Relaxed structures from a DFT study of the intrinsic stacking fault on (111) in a random zinc-blende CdTe0.667Se0.333 alloy

They can include metastable forms and reference structures, such as a clean host or a free molecule. Learned potentials proposed many of the starting structures, and made any amorphous part.

The alloy (Cd72Se24Te48), relaxed in r2SCAN:
144
Lattice="13.6036 -7.854 0 0 15.7081 0 -2.2673 1.309 22.2255" pbc="T T T"
Cd 11.224 -1.297 0.435
Cd 0.1 2.551 0.444
Cd 9.163 2.594 0.388
Cd 4.421 2.712 0.413
Cd 2.221 6.394 0.416
Cd 4.49 10.47 0.432
Cd 9.12 -5.261 0.456
Cd 6.814 6.531 0.475
Cd 11.485 6.475 0.549
Cd 2.182 -1.211 0.616
Cd 6.853 -1.192 0.58
Cd 13.49 2.649 0.577
Te 4.506 2.548 3.238
Te 9.151 2.631 3.225
Te 2.232 6.544 3.24
Te 9.102 -5.232 3.276
Se 6.725 -1.264 3.263
Te 11.296 -1.297 3.267
Te 0.004 2.509 3.281
Se 11.48 6.485 3.258
Te 6.856 6.57 3.287
Te 4.48 10.544 3.251
Se -0.049 10.556 3.257
Se 2.225 14.396 3.307
Cd 6.805 -3.802 4.103
Cd 8.924 -0.035 4.148
Cd 6.804 3.893 4.142
Cd 9.289 7.773 4.11
Cd -0.03 8.028 4.11
Cd 2.127 11.844 4.11
Cd 4.466 -0.125 4.205
Cd 2.255 3.903 4.244
Cd 11.424 3.99 4.247
Cd 4.527 7.89 4.195
Cd 11.384 -3.928 4.302
Cd 0.03 15.574 4.305
Te 6.833 -3.865 6.926
Se 4.454 -0.021 6.904
Se 11.401 4 6.935
Te 9.222 7.838 6.938
Te -0.036 7.915 6.942
Se 11.375 -3.981 6.98
Te 9.048 0.008 6.964
Te 2.22 3.822 7.043
Te 6.809 3.86 6.961
Te 4.501 7.884 7.014
Te 2.191 11.849 6.954
Se 0.007 15.659 7.001
Cd 4.523 -2.513 7.839
Cd 11.3 1.492 7.845
Cd -0.105 5.234 7.829
Cd 9.165 5.15 7.826
Cd 6.882 9.158 7.819
Cd 11.507 -6.499 7.905
Cd 9.22 -2.669 7.86
Cd 2.241 1.118 7.917
Cd 6.64 1.18 7.868
Cd 4.524 5.215 7.905
Cd 2.223 9.228 8.031
Cd -0.093 13.16 7.981
Se 11.463 -6.569 10.59
Se 2.196 1.218 10.615
Te 0.019 5.232 10.65
Te 9.143 5.232 10.648
Te 6.866 9.174 10.647
Te 9.11 -2.652 10.685
Te 6.716 1.278 10.698
Te 11.375 1.386 10.684
Te 4.482 5.235 10.717
Se 2.209 9.239 10.703
Se 0.023 13.111 10.664
Te 4.455 13.109 10.663
Cd 0.042 2.538 11.505
Cd 11.469 6.61 11.47
Cd 4.47 10.408 11.507
Cd 9.287 -5.337 11.553
Cd 4.324 2.536 11.566
Cd 6.827 6.527 11.602
Cd 2.239 6.718 11.592
Cd 0.07 10.591 11.639
Cd 2.147 14.444 11.612
Cd 6.784 -1.372 11.679
Cd 11.369 -1.277 11.651
Cd 9.025 2.607 11.678
Se 6.763 -1.296 14.346
Te 0.038 2.602 14.346
Se 9.067 2.563 14.347
Te 11.415 6.489 14.292
Se -0.021 10.503 14.329
Te 4.477 10.512 14.331
Se 2.258 14.378 14.295
Te 9.132 -5.221 14.379
Te 4.518 2.569 14.389
Te 6.838 6.512 14.429
Te 2.239 6.622 14.429
Te 11.309 -1.251 14.472
Cd 6.796 -3.828 15.184
Cd 4.497 -0.145 15.186
Cd 8.904 0.044 15.232
Cd 11.307 3.796 15.16
Cd 2.124 11.858 15.18
Cd 0.12 -0.062 15.268
Cd 6.914 3.815 15.287
Cd 9.16 7.83 15.338
Cd 2.272 3.962 15.414
Cd 4.566 7.893 15.397
Cd -0.021 8.025 15.382
Cd 11.399 -3.921 15.456
Te 4.522 0.029 18.024
Te 11.331 3.889 18.002
Te 2.234 11.747 18.008
Te 6.807 11.739 18.011
Se 11.434 -3.929 18.136
Te 9.068 -0.015 18.056
Te -0.002 0.081 18.08
Te 6.797 3.919 18.122
Se 2.209 4.018 18.087
Se 0.02 7.798 18.063
Se 4.483 7.832 18.059
Te 9.112 7.859 18.159
Cd 9.183 -2.711 18.892
Cd 11.457 1.235 18.946
Cd 4.43 5.289 18.875
Cd 2.241 9.048 18.875
Cd 6.68 9.066 18.946
Cd 4.525 -2.614 18.994
Cd 2.283 1.48 18.958
Cd -0.001 5.264 18.987
Cd -0.022 13.123 19.009
Cd 11.35 -6.419 19.154
Cd 6.798 1.277 19.161
Cd 9.103 5.21 19.165
Te 9.144 -2.64 21.717
Se -0.043 5.202 21.689
Te 4.539 5.206 21.705
Te 2.233 9.113 21.706
Se 11.347 -6.545 21.844
Te 4.553 -2.558 21.815
Te 2.236 1.339 21.793
Se 6.782 1.33 21.836
Te 11.297 1.321 21.773
Se 9.088 5.248 21.844
Te 6.891 9.09 21.779
Te -0.098 13.158 21.833

The alloy (Cd72Se24Te48), relaxed in r2SCAN:
144
Lattice="13.6036 -7.854 0 0 15.7081 0 0 -2.618 22.2267" pbc="T T T"
Cd 11.233 -1.279 0.413
Cd 2.178 -1.223 0.446
Cd 6.875 -1.212 0.428
Cd 0.109 2.556 0.417
Cd 9.168 2.592 0.365
Cd 4.428 2.736 0.412
Cd 11.485 6.488 0.361
Cd 6.807 6.531 0.453
Cd 9.067 -5.261 0.608
Cd 13.531 2.629 0.623
Cd 2.214 6.415 0.568
Cd 4.485 10.473 0.67
Te 11.381 -1.295 3.245
Te 9.134 2.636 3.203
Te 4.49 2.677 3.238
Se 2.225 6.606 3.249
Te 11.401 6.551 3.202
Se 8.991 -5.221 3.284
Te 2.241 -1.393 3.285
Te 6.803 -1.389 3.25
Te 0.011 2.621 3.252
Te 6.758 6.628 3.263
Se 0.09 10.425 3.31
Se 4.491 10.448 3.35
Cd 11.214 -3.984 4.099
Cd 11.508 3.875 4.133
Cd 4.389 7.891 4.135
Cd 9.109 7.948 4.099
Cd 6.741 -4.063 4.222
Cd 4.524 0.002 4.163
Cd 9.066 -0.004 4.183
Cd 6.827 3.963 4.167
Cd 2.239 4.11 4.184
Cd 0.079 7.902 4.22
Cd 0.035 0.006 4.338
Cd 2.279 11.658 4.283
Se 6.724 -3.948 6.915
Te 11.324 -3.926 6.93
Se 0.068 7.923 6.919
Te 9.112 7.906 6.922
Se 0.027 -0.053 7.004
Te 4.491 -0.103 6.984
Te 9.075 -0.052 6.988
Te 6.777 3.949 6.993
Te 11.475 3.92 6.952
Te 2.228 3.983 6.994
Te 4.46 7.915 6.972
Se 2.272 11.736 6.989
Cd 11.446 1.227 7.825
Cd 2.175 1.284 7.829
Cd 9.137 5.232 7.842
Cd 6.801 9.262 7.832
Cd 11.479 -6.585 7.877
Cd 4.504 -2.795 7.902
Cd 8.924 -2.749 7.852
Cd 13.552 -2.429 7.85
Cd 6.77 1.288 7.907
Cd 0.171 13.13 7.906
Cd 4.51 5.292 8.035
Cd 2.169 9.237 7.973
Se 4.458 -2.704 10.603
Se 0.125 13.065 10.592
Te 11.377 -6.574 10.697
Te 8.985 -2.645 10.686
Te 2.291 1.298 10.651
Te 6.74 1.306 10.718
Te 11.408 1.307 10.65
Te 0.032 5.319 10.686
Se 4.481 5.313 10.707
Te 9.131 5.252 10.663
Se 2.286 9.189 10.658
Te 6.727 9.183 10.659
Cd 2.306 -1.394 11.516
Cd 6.735 6.488 11.517
Cd 0.129 10.536 11.476
Cd 6.59 -1.398 11.562
Cd 9.087 2.599 11.597
Cd 0.04 2.654 11.643
Cd 4.504 2.794 11.596
Cd 11.558 6.445 11.56
Cd 2.337 6.666 11.629
Cd 4.415 10.52 11.596
Cd 9.049 -5.289 11.681
Cd 11.287 -1.317 11.684
Se 9.036 -5.216 14.347
Se 2.247 6.572 14.321
Te 6.752 6.586 14.338
Te 0.07 10.412 14.297
Se 4.529 10.444 14.282
Te 6.779 -1.372 14.388
Se 11.332 -1.37 14.352
Te 2.297 -1.335 14.356
Te 9.088 2.588 14.426
Te 4.507 2.697 14.431
Te 11.408 6.556 14.388
Te 13.59 -5.17 14.466
Cd 6.763 -4.085 15.197
Cd 11.183 -3.891 15.24
Cd 13.576 -0.137 15.155
Cd 4.393 7.925 15.168
Cd 9.074 7.96 15.175
Cd 9.174 -0.112 15.267
Cd 11.413 3.894 15.343
Cd 2.39 11.701 15.265
Cd 4.534 0.035 15.402
Cd 6.822 3.971 15.418
Cd 2.256 4.104 15.393
Cd 0.064 0.023 15.463
Te 6.788 -3.929 18.035
Te 0.007 7.802 17.999
Te 4.505 7.798 17.996
Te 9.075 7.826 18.001
Te 11.36 -3.958 18.066
Se 0.092 0.035 18.144
Te 9.059 -0.001 18.1
Se 4.466 0.106 18.076
Se 2.3 3.876 18.076
Se 6.723 3.92 18.081
Te 2.276 11.832 18.074
Te 11.355 3.923 18.164
Cd 4.553 -2.433 18.917
Cd 6.693 1.366 18.86
Cd 8.925 5.163 18.937
Cd 11.427 -6.645 18.954
Cd 2.268 1.353 19.018
Cd 4.489 5.133 18.956
Cd 0.137 5.158 18.967
Cd 6.78 9.128 19.018
Cd 2.265 9.161 19.019
Cd 9.079 -2.648 19.107
Cd 0.016 13.229 19.062
Cd 11.38 1.258 19.151
Te 4.516 -2.551 21.743
Se 2.227 1.325 21.726
Te 6.817 1.285 21.688
Se 0.02 13.123 21.741
Te 11.358 -6.587 21.785
Se 9.075 -2.587 21.776
Te 13.592 -2.617 21.794
Se 11.393 1.282 21.831
Te 4.468 5.217 21.799
Te 9.126 5.211 21.765
Te 2.212 9.176 21.843
Te 6.78 9.159 21.844

The alloy (Cd72Se24Te48), relaxed in r2SCAN:
144
Lattice="13.6036 -7.854 0 0 15.7081 0 2.2673 1.309 22.2259" pbc="T T T"
Cd 11.473 6.483 0.349
Cd 0.131 2.569 0.395
Cd 9.151 2.574 0.369
Cd 13.501 2.643 0.44
Cd 9.086 10.44 0.428
Cd 4.417 2.714 0.463
Cd 2.228 6.381 0.451
Cd 6.807 6.532 0.472
Cd 11.212 -1.284 0.561
Cd 6.865 -1.196 0.641
Cd 4.482 10.481 0.605
Cd 2.22 14.485 0.594
Te 13.664 -5.23 3.226
Se 11.228 -1.288 3.249
Te 9.076 2.515 3.207
Te 11.42 6.553 3.192
Te 9.027 10.543 3.246
Se 6.777 -1.306 3.327
Te 4.496 2.547 3.296
Te 13.657 2.624 3.264
Te 2.245 6.528 3.278
Te 6.778 6.576 3.285
Se 4.496 10.557 3.281
Se 2.37 14.37 3.29
Cd 11.362 -3.823 4.085
Cd 13.448 -0.068 4.102
Cd 13.785 7.796 4.136
Cd 4.499 8.032 4.143
Cd 6.679 11.845 4.12
Cd 9.011 -0.129 4.248
Cd 6.809 3.893 4.172
Cd 11.326 3.911 4.166
Cd 9.12 7.884 4.17
Cd 2.344 11.854 4.226
Cd 4.557 -0.115 4.274
Cd 2.291 3.925 4.378
Te 11.379 -3.869 6.913
Se 8.994 -0.018 6.932
Te 13.583 0.002 6.932
Se 2.331 11.856 6.923
Se 4.543 -0.047 6.983
Te 6.764 3.816 6.991
Se 2.295 3.871 7.034
Te 11.335 3.875 6.975
Te 13.743 7.847 6.954
Te 4.494 7.912 6.966
Te 9.052 7.882 6.995
Te 6.733 11.85 6.961
Cd 9.071 -2.52 7.838
Cd 4.45 5.22 7.822
Cd 13.704 5.152 7.824
Cd 11.409 9.167 7.843
Cd 2.218 9.35 7.839
Cd 13.74 -2.655 7.883
Cd 6.768 1.127 7.912
Cd 11.193 1.186 7.863
Cd 2.441 1.339 7.914
Cd 9.04 5.22 7.906
Cd 6.773 9.222 8.019
Cd 4.44 13.164 7.97
Se 6.722 1.22 10.61
Se 2.39 1.279 10.599
Te 4.556 5.227 10.645
Te 13.674 5.233 10.649
Te 8.99 -2.602 10.663
Te 13.64 -2.647 10.702
Te 11.254 1.282 10.694
Te 9.008 5.235 10.717
Te 2.299 9.242 10.678
Se 6.746 9.238 10.695
Te 11.397 9.175 10.664
Se 4.555 13.112 10.655
Cd 4.57 2.537 11.512
Cd 8.999 10.409 11.517
Cd 2.399 14.457 11.478
Cd 13.822 -5.336 11.56
Cd 6.68 -1.264 11.601
Cd 8.855 2.531 11.555
Cd 11.355 6.522 11.605
Cd 2.306 6.58 11.646
Cd 6.768 6.72 11.592
Cd 4.604 10.589 11.624
Cd 11.31 -1.365 11.683
Cd 13.559 2.611 11.685
Se 6.798 -1.331 14.287
Se 11.296 -1.289 14.348
Se 4.519 10.501 14.317
Te 9.021 10.511 14.339
Te 2.349 14.337 14.299
Te 13.666 -5.216 14.386
Te 4.565 2.604 14.352
Te 9.048 2.56 14.379
Se 13.605 2.567 14.353
Te 11.369 6.509 14.434
Te 6.768 6.618 14.426
Te 2.248 6.611 14.47
Cd 11.334 -3.816 15.196
Cd 9.029 -0.147 15.197
Cd 13.442 0.044 15.223
Cd 2.248 11.644 15.169
Cd 6.664 11.855 15.166
Cd 4.662 -0.064 15.262
Cd 11.439 3.808 15.28
Cd 13.696 7.83 15.331
Cd 6.808 3.956 15.408
Cd 9.09 7.887 15.398
Cd 4.521 8.033 15.39
Cd 2.325 3.945 15.464
Te 11.335 -3.94 18.023
Te 9.058 0.021 18.037
Te 13.597 -0.018 18.048
Te 2.282 11.728 18.011
Te 6.779 11.737 17.994
Te 4.552 0.078 18.074
Se 2.356 3.947 18.145
Te 11.306 3.897 18.114
Se 6.746 4.011 18.081
Se 4.561 7.807 18.072
Se 8.989 7.829 18.06
Te 13.644 7.867 18.151
Cd 13.71 -2.695 18.938
Cd 8.956 5.288 18.885
Cd 6.767 9.061 18.925
Cd 11.192 9.08 18.887
Cd 9.035 -2.614 19.029
Cd 6.829 1.483 18.975
Cd 4.546 5.268 18.972
Cd 2.377 9.066 18.958
Cd 4.542 13.12 19.001
Cd 2.3 1.443 19.119
Cd 13.622 5.195 19.097
Cd 11.338 1.259 19.18
Se 4.523 5.213 21.671
Te 9.063 5.204 21.717
Te 11.384 9.105 21.709
Te 13.666 -2.619 21.768
Se 2.322 1.319 21.805
Te 15.817 1.268 21.784
Te 6.805 1.353 21.811
Se 13.601 5.221 21.771
Te 6.754 9.151 21.764
Te 4.484 13.151 21.822
Te 9.042 -2.555 21.855
Se 11.323 1.302 21.857

The alloy (Cd72Se24Te48), relaxed in r2SCAN:
144
Lattice="13.6036 -7.854 0 0 15.7081 0 0 -2.618 22.2278" pbc="T T T"
Cd 11.431 -6.602 0.415
Cd 6.9 1.245 0.395
Cd 2.151 1.366 0.379
Cd 11.296 1.368 0.387
Cd 4.421 5.123 0.388
Cd 0.138 5.194 0.422
Cd 9.143 5.154 0.378
Cd 6.795 9.144 0.474
Cd 4.503 -2.591 0.637
Cd 9.113 -2.512 0.561
Cd 13.503 5.33 0.566
Cd 2.242 9.178 0.657
Te 11.365 -6.563 3.244
Se 9.013 -2.62 3.247
Te 2.218 1.24 3.216
Te 6.814 1.228 3.22
Te 11.405 1.312 3.222
Te 9.112 5.201 3.207
Te 4.486 5.255 3.211
Se 4.496 -2.686 3.319
Te 0.009 5.29 3.251
Se 2.253 9.268 3.336
Te 6.73 9.25 3.292
Se 0.078 13.086 3.269
Cd 11.232 -3.857 4.095
Cd 4.512 -0.146 4.109
Cd 9.131 -0.102 4.13
Cd 11.485 3.986 4.141
Cd 9.024 7.858 4.138
Cd 6.78 -3.779 4.227
Cd 2.248 3.874 4.224
Cd 6.785 3.901 4.154
Cd 4.396 7.919 4.178
Cd 2.267 11.807 4.237
Cd 13.586 -7.995 4.279
Cd 0.133 7.937 4.266
Se 6.735 -3.883 6.927
Te 11.325 -3.905 6.929
Te 4.483 -0.118 6.942
Te 9.091 -0.066 6.947
Se 0.02 -0.086 6.957
Te 2.227 3.943 7.032
Te 6.766 3.949 6.983
Te 11.465 3.939 6.963
Se 0.074 7.93 6.956
Te 4.466 7.917 7.008
Te 9.086 7.893 6.958
Se 2.273 11.77 6.958
Cd 11.483 -6.59 7.822
Cd 2.163 1.237 7.826
Cd 11.437 1.237 7.814
Cd 6.797 9.312 7.818
Cd 4.497 -2.778 7.921
Cd 8.941 -2.73 7.895
Cd 13.561 -2.433 7.862
Cd 6.772 1.271 7.851
Cd 9.119 5.22 7.873
Cd 0.168 13.127 7.924
Cd 4.504 5.28 8.049
Cd 2.176 9.272 7.96
Se 4.455 -2.706 10.616
Te 2.287 1.275 10.646
Te 11.403 1.309 10.642
Se 0.12 13.062 10.602
Te 11.38 -6.574 10.655
Te 8.997 -2.642 10.716
Te 6.74 1.296 10.67
Te 9.117 5.242 10.687
Te 0.04 5.314 10.697
Se 4.48 5.31 10.717
Se 2.29 9.199 10.652
Te 6.726 9.197 10.654
Cd 2.302 -1.405 11.535
Cd 6.727 6.504 11.522
Cd 11.549 6.455 11.546
Cd 0.126 10.53 11.475
Cd 6.589 -1.392 11.555
Cd 0.038 2.64 11.634
Cd 9.074 2.58 11.597
Cd 4.506 2.777 11.571
Cd 2.34 6.678 11.63
Cd 4.415 10.519 11.612
Cd 9.06 -5.301 11.676
Cd 11.303 -1.308 11.695
Se 9.041 -5.214 14.343
Se 2.252 6.585 14.325
Te 6.746 6.596 14.346
Te 0.073 10.416 14.295
Se 4.528 10.453 14.298
Te 6.787 -1.36 14.379
Se 11.344 -1.359 14.361
Te 2.293 -1.336 14.37
Te 9.085 2.579 14.424
Te 4.508 2.683 14.406
Te 11.394 6.568 14.374
Te 13.585 -5.179 14.457
Cd 6.77 -4.072 15.183
Cd 11.186 -3.885 15.232
Cd 13.584 -0.126 15.176
Cd 4.392 7.936 15.191
Cd 9.067 7.969 15.194
Cd 9.181 -0.115 15.286
Cd 11.41 3.903 15.314
Cd 2.385 11.703 15.284
Cd 4.539 0.028 15.403
Cd 6.815 3.969 15.395
Cd 2.259 4.1 15.356
Cd 0.05 0.015 15.464
Te 6.81 -3.896 18.022
Se 2.311 3.859 18.038
Te 0.011 7.825 18.018
Te 4.508 7.821 18.021
Te 9.074 7.841 18.02
Te 11.371 -3.942 18.057
Se 0.077 0.013 18.144
Te 9.069 -0.014 18.119
Se 4.474 0.077 18.074
Se 6.713 3.901 18.058
Te 11.343 3.936 18.135
Te 2.262 11.84 18.096
Cd 11.44 -6.621 18.947
Cd 4.557 -2.461 18.939
Cd 6.694 1.348 18.85
Cd 4.488 5.134 18.919
Cd 0.167 5.16 18.926
Cd 8.907 5.157 18.899
Cd 2.267 1.33 18.967
Cd 6.785 9.18 19.013
Cd 9.101 -2.657 19.149
Cd 11.369 1.294 19.146
Cd 13.591 5.36 19.097
Cd 2.267 9.181 19.055
Se 2.246 1.263 21.664
Te 6.793 1.278 21.677
Te 0.022 5.243 21.744
Te 9.084 5.208 21.719
Te 6.81 -6.485 21.835
Te 11.373 -6.537 21.775
Te 4.506 -2.592 21.765
Se 9.123 -2.617 21.819
Se 11.389 1.319 21.821
Te 4.474 5.207 21.755
Se 0.001 13.075 21.778
Te 2.201 9.2 21.882

The alloy (Cd72Se24Te48), relaxed in r2SCAN:
144
Lattice="13.6036 -7.854 0 0 15.7081 0 2.2673 1.309 22.2275" pbc="T T T"
Cd 2.178 1.373 0.402
Cd 11.267 1.361 0.378
Cd 4.416 5.108 0.446
Cd 0.15 5.167 0.412
Cd 9.133 5.154 0.377
Cd 6.8 9.138 0.422
Cd 11.417 9.112 0.395
Cd 6.895 1.223 0.46
Cd 13.496 5.322 0.531
Cd 9.123 -2.489 0.582
Cd 2.257 9.188 0.607
Cd 4.498 13.151 0.648
Te 13.648 -2.616 3.24
Te 2.28 1.252 3.245
Te 11.345 1.295 3.211
Te 9.094 5.217 3.206
Se 13.659 5.21 3.227
Te 11.331 9.148 3.22
Te 6.738 9.254 3.234
Se 9.038 -2.568 3.269
Te 6.808 1.18 3.293
Te 4.472 5.235 3.274
Se 2.274 9.285 3.281
Se 4.491 13.094 3.331
Cd 11.238 -3.857 4.082
Cd 13.733 0.079 4.095
Cd 11.462 3.973 4.113
Cd 13.594 7.723 4.141
Cd 4.417 7.941 4.145
Cd 6.783 11.937 4.118
Cd 6.8 3.869 4.158
Cd 9 7.869 4.164
Cd 2.275 11.826 4.179
Cd 4.512 -0.129 4.321
Cd 9.121 -0.091 4.304
Cd 2.242 3.849 4.353
Te 11.347 -3.879 6.914
Te 13.635 0.022 6.928
Te 11.364 3.883 6.932
Se 2.316 11.851 6.893
Se 4.532 -0.038 7.017
Se 9.022 -0.007 6.981
Te 6.753 3.813 6.982
Se 2.285 3.851 7.014
Te 13.702 7.83 6.962
Te 4.481 7.894 6.972
Te 9.021 7.877 6.99
Te 6.756 11.872 6.963
Cd 13.73 -2.658 7.833
Cd 13.71 5.144 7.849
Cd 4.434 5.202 7.826
Cd 9.078 -2.507 7.889
Cd 6.774 1.134 7.921
Cd 11.237 1.205 7.851
Cd 2.405 1.329 7.912
Cd 9.049 5.204 7.87
Cd 11.376 9.159 7.853
Cd 2.24 9.367 7.875
Cd 4.431 13.153 7.943
Cd 6.755 9.232 8.006
Se 6.724 1.22 10.619
Se 2.379 1.278 10.597
Te 4.554 5.216 10.645
Se 4.556 13.108 10.638
Te 8.994 -2.597 10.703
Te 13.637 -2.647 10.662
Te 11.271 1.29 10.685
Te 9.013 5.227 10.684
Te 13.678 5.23 10.665
Te 2.311 9.248 10.705
Se 6.741 9.242 10.686
Te 11.384 9.176 10.671
Cd 4.564 2.527 11.517
Cd 8.866 2.53 11.549
Cd 8.988 10.406 11.532
Cd 2.407 14.457 11.474
Cd 13.813 -5.327 11.55
Cd 6.668 -1.264 11.608
Cd 11.349 6.519 11.595
Cd 2.299 6.57 11.631
Cd 6.776 6.716 11.562
Cd 4.615 10.6 11.643
Cd 11.33 -1.355 11.681
Cd 13.566 2.61 11.705
Se 6.788 -1.333 14.296
Se 11.307 -1.284 14.346
Se 4.522 10.509 14.333
Te 2.347 14.338 14.294
Te 13.659 -5.214 14.377
Te 4.558 2.594 14.357
Te 9.055 2.563 14.373
Se 13.609 2.566 14.37
Te 11.358 6.508 14.423
Te 6.772 6.613 14.399
Te 9.012 10.508 14.354
Te 2.244 6.601 14.455
Cd 11.329 -3.812 15.189
Cd 9.03 -0.149 15.176
Cd 13.453 0.041 15.24
Cd 2.248 11.652 15.179
Cd 6.664 11.86 15.199
Cd 4.652 -0.07 15.283
Cd 11.443 3.815 15.286
Cd 13.687 7.828 15.313
Cd 6.806 3.955 15.389
Cd 9.081 7.88 15.403
Cd 4.521 8.023 15.359
Cd 2.318 3.94 15.464
Te 11.338 -3.934 18.017
Te 9.073 0.029 18.014
Se 4.571 7.789 18.04
Te 6.787 11.744 18.029
Te 2.284 11.752 18.022
Te 13.636 -0.007 18.063
Te 4.531 0.071 18.093
Se 2.345 3.945 18.145
Te 11.33 3.921 18.119
Se 6.745 4.01 18.063
Se 8.982 7.815 18.064
Te 13.627 7.867 18.134
Cd 13.705 -2.689 18.941
Cd 6.829 1.476 18.929
Cd 8.957 5.268 18.884
Cd 2.432 9.09 18.944
Cd 6.756 9.051 18.913
Cd 11.181 9.082 18.872
Cd 9.056 -2.594 19.032
Cd 4.54 5.257 18.963
Cd 4.544 13.116 19.039
Cd 11.357 1.275 19.139
Cd 2.263 1.443 19.115
Cd 13.635 5.221 19.137
Se 4.529 5.184 21.66
Te 9.049 5.182 21.716
Te 6.745 9.104 21.748
Te 11.356 9.124 21.689
Te 13.632 -2.602 21.769
Se 2.281 1.309 21.797
Te 6.783 1.348 21.755
Se 11.369 1.312 21.808
Se 13.643 5.24 21.812
Te 2.278 9.162 21.763
Te 9.078 -2.541 21.855
Te 4.482 13.143 21.864

The alloy (Cd72Se24Te48), relaxed in r2SCAN:
144
Lattice="13.6036 -7.854 0 0 15.7081 0 -2.2673 1.309 22.226" pbc="T T T"
Cd 6.894 1.231 0.421
Cd 2.153 1.35 0.404
Cd 11.284 1.391 0.39
Cd 4.42 5.109 0.404
Cd 0.128 5.168 0.432
Cd 9.152 5.151 0.412
Cd 6.806 9.129 0.437
Cd 11.436 -6.592 0.458
Cd 4.504 -2.556 0.611
Cd 9.149 -2.507 0.565
Cd 13.471 5.338 0.582
Cd 2.256 9.175 0.558
Te 2.219 1.195 3.245
Te 6.8 1.191 3.248
Te 11.387 1.366 3.223
Te 4.476 5.24 3.226
Te 9.133 5.2 3.245
Te 6.744 9.228 3.249
Se 2.277 9.267 3.229
Te 11.377 -6.55 3.293
Se 9.087 -2.608 3.251
Te -0.007 5.253 3.262
Se 0.012 13.104 3.283
Se 4.499 13.084 3.289
Cd 6.8 -3.767 4.06
Cd 9.151 -0.094 4.15
Cd 6.795 3.88 4.123
Cd 0.144 7.948 4.111
Cd 4.394 7.933 4.14
Cd 2.25 11.817 4.069
Cd 11.244 -3.876 4.239
Cd 2.238 3.834 4.223
Cd 9.031 7.865 4.159
Cd 4.503 -0.128 4.253
Cd 11.476 3.992 4.295
Cd -0.022 15.568 4.357
Se 11.341 -3.975 6.93
Te 6.834 -3.852 6.896
Se 4.462 -0.011 6.945
Te 6.802 3.868 6.946
Te -0.006 7.898 6.944
Te 2.214 11.844 6.925
Te 9.099 0.004 6.968
Te 2.211 3.802 7.029
Se 11.412 4.002 6.976
Te 4.474 7.886 6.971
Te 9.16 7.855 6.98
Se -0.004 15.664 7.043
Cd 4.531 -2.515 7.842
Cd 6.676 1.184 7.847
Cd -0.124 5.21 7.801
Cd 9.157 5.152 7.825
Cd 6.824 9.185 7.835
Cd 11.473 -6.485 7.883
Cd 9.212 -2.67 7.873
Cd 2.241 1.118 7.945
Cd 11.341 1.486 7.861
Cd 4.506 5.219 7.878
Cd 2.231 9.234 8.045
Cd -0.066 13.152 7.984
Se 11.449 -6.565 10.576
Se 2.192 1.219 10.636
Te 0.008 5.218 10.626
Te 9.137 5.232 10.649
Te 9.103 -2.655 10.69
Te 6.73 1.283 10.683
Te 11.386 1.384 10.698
Te 4.475 5.235 10.691
Se 2.207 9.243 10.711
Te 6.84 9.182 10.659
Se 0.032 13.11 10.668
Te 4.453 13.108 10.667
Cd 9.275 -5.343 11.55
Cd 0.027 2.533 11.512
Cd 11.469 6.611 11.454
Cd 4.456 10.417 11.539
Cd 11.371 -1.285 11.644
Cd 4.335 2.536 11.553
Cd 6.815 6.526 11.589
Cd 2.228 6.709 11.565
Cd 2.15 14.444 11.626
Cd 6.78 -1.363 11.675
Cd 9.033 2.608 11.684
Cd 0.073 10.596 11.655
Se 6.77 -1.289 14.342
Te 11.414 6.486 14.279
Se -0.013 10.507 14.344
Se 2.262 14.378 14.308
Te 9.125 -5.218 14.376
Te 0.029 2.596 14.352
Te 4.522 2.565 14.377
Se 9.077 2.564 14.353
Te 6.826 6.507 14.417
Te 2.239 6.615 14.402
Te 4.476 10.515 14.359
Te 11.315 -1.254 14.465
Cd 6.798 -3.815 15.192
Cd 4.504 -0.145 15.189
Cd 8.914 0.042 15.231
Cd 11.314 3.801 15.174
Cd 2.126 11.863 15.208
Cd 6.915 3.812 15.279
Cd 9.153 7.825 15.312
Cd 0.114 15.637 15.274
Cd 2.273 3.959 15.394
Cd 4.555 7.883 15.398
Cd -0.012 8.02 15.367
Cd 11.391 -3.919 15.459
Te 4.54 0.033 18.027
Te 11.347 3.896 18.017
Se 0.035 7.785 18.046
Te 2.239 11.756 18.036
Te 6.799 11.767 18.019
Se 11.416 -3.915 18.14
Te 9.093 -0.014 18.055
Te -0.013 0.072 18.086
Te 6.797 3.915 18.114
Se 2.208 4.018 18.067
Se 4.457 7.823 18.06
Te 9.084 7.867 18.131
Cd 9.171 -2.698 18.928
Cd 11.491 1.23 18.933
Cd 2.286 1.479 18.915
Cd 4.43 5.273 18.873
Cd 2.225 9.055 18.894
Cd 6.65 9.083 18.903
Cd 4.52 -2.596 19.031
Cd -0.001 5.255 18.979
Cd 11.322 -6.415 19.111
Cd 9.098 5.223 19.13
Cd -0.009 13.124 19.053
Cd 6.829 1.276 19.155
Te 2.238 1.357 21.74
Se -0.022 5.176 21.678
Te 4.536 5.197 21.703
Te 2.224 9.108 21.724
Te 6.842 9.125 21.724
Te 9.107 -2.625 21.756
Se 6.854 1.314 21.825
Te 11.334 1.298 21.751
Se 9.115 5.253 21.804
Se 11.332 9.153 21.793
Te 4.554 -2.549 21.853
Te -0.079 13.155 21.88
